Relaxed surfaces of SrAg2Bi2 (P4/nmm)

Miller indices refer to the conventional cell with roughly a = 4.8 Å, c = 12.3 Å. A slab's termination, or an adsorbate's site, needn't be the most stable one. Unless it was free, the lattice is the bulk crystal's, which may come from another functional.

A (001) slab (8 Ag, 8 Bi and 4 Sr atoms), relaxed in r2SCAN with the first 8 atoms held:
20
Lattice="4.785 0 0 0 9.5701 0 0 0 27.806" pbc="T T F"
Bi 3.589 1.196 12.22
Bi 3.589 5.981 12.22
Ag 1.196 1.196 13.903
Ag 3.589 3.589 13.903
Ag 1.196 5.981 13.903
Ag 3.589 8.374 13.903
Bi 1.196 3.589 15.586
Bi 1.196 8.374 15.586
Bi 3.589 3.757 7.28
Bi 1.196 5.747 7.757
Ag 3.589 5.477 9.501
Ag 3.589 2.187 9.569
Sr 1.196 3.706 11.221
Sr 1.196 8.277 11.296
Sr 3.589 6.078 16.51
Sr 3.589 1.079 16.585
Ag 1.196 2.598 18.237
Ag 1.196 8.878 18.305
Bi 3.589 8.608 20.049
Bi 1.196 1.028 20.526

A (001) slab (8 Ag, 8 Bi and 4 Sr atoms), relaxed in r2SCAN with the first 12 atoms held:
20
Lattice="4.785 0 0 0 9.5701 0 0 0 27.806" pbc="T T F"
Bi 3.589 3.757 6.03
Bi 1.196 5.747 6.507
Ag 3.589 2.187 8.319
Ag 3.589 5.477 8.251
Sr 1.196 3.706 9.971
Sr 1.196 8.277 10.046
Bi 3.589 1.196 10.97
Bi 3.589 5.981 10.97
Ag 1.196 1.196 12.653
Ag 3.589 3.589 12.653
Ag 1.196 5.981 12.653
Ag 3.589 8.374 12.653
Bi 1.196 8.341 14.279
Bi 1.196 3.622 14.592
Sr 3.589 1.066 15.298
Sr 3.589 6.101 15.346
Ag 1.196 8.801 17
Ag 1.196 2.338 17.132
Bi 3.589 8.305 18.744
Bi 1.196 0.683 19.373

A (001) slab with O added as an adsorbate (16 Ag, 16 Bi, 1 O and 8 Sr atoms), relaxed in r2SCAN with the first 24 atoms held:
41
Lattice="9.5701 0 0 0 9.5701 0 0 0 27.806" pbc="T T F"
Bi 3.589 3.757 6.03
Bi 8.374 3.757 6.03
Bi 1.196 5.747 6.507
Bi 5.981 5.747 6.507
Ag 3.589 2.187 8.319
Ag 8.374 2.187 8.319
Ag 3.589 5.477 8.251
Ag 8.374 5.477 8.251
Sr 1.196 3.706 9.971
Sr 5.981 3.706 9.971
Sr 1.196 8.277 10.046
Sr 5.981 8.277 10.046
Bi 3.589 1.196 10.97
Bi 8.374 1.196 10.97
Bi 3.589 5.981 10.97
Bi 8.374 5.981 10.97
Ag 1.196 1.196 12.653
Ag 5.981 1.196 12.653
Ag 3.589 3.589 12.653
Ag 8.374 3.589 12.653
Ag 1.196 5.981 12.653
Ag 5.981 5.981 12.653
Ag 3.589 8.374 12.653
Ag 8.374 8.374 12.653
Bi 1.197 8.386 14.249
Bi 1.196 3.561 14.294
Bi 5.982 8.339 14.339
Bi 5.982 3.683 14.445
Sr 3.499 1.174 15.382
Sr 8.465 1.172 15.383
Sr 3.182 6.093 15.888
Sr 8.79 6.093 15.897
O 1.203 5.657 16.885
Ag 5.98 2.681 17.029
Ag 1.202 8.772 17.023
Ag 5.983 9.062 17.029
Ag 1.203 3.479 17.234
Bi 3.575 8.848 18.773
Bi 8.394 8.852 18.771
Bi 1.202 1.311 18.981
Bi 5.983 1.173 19.324
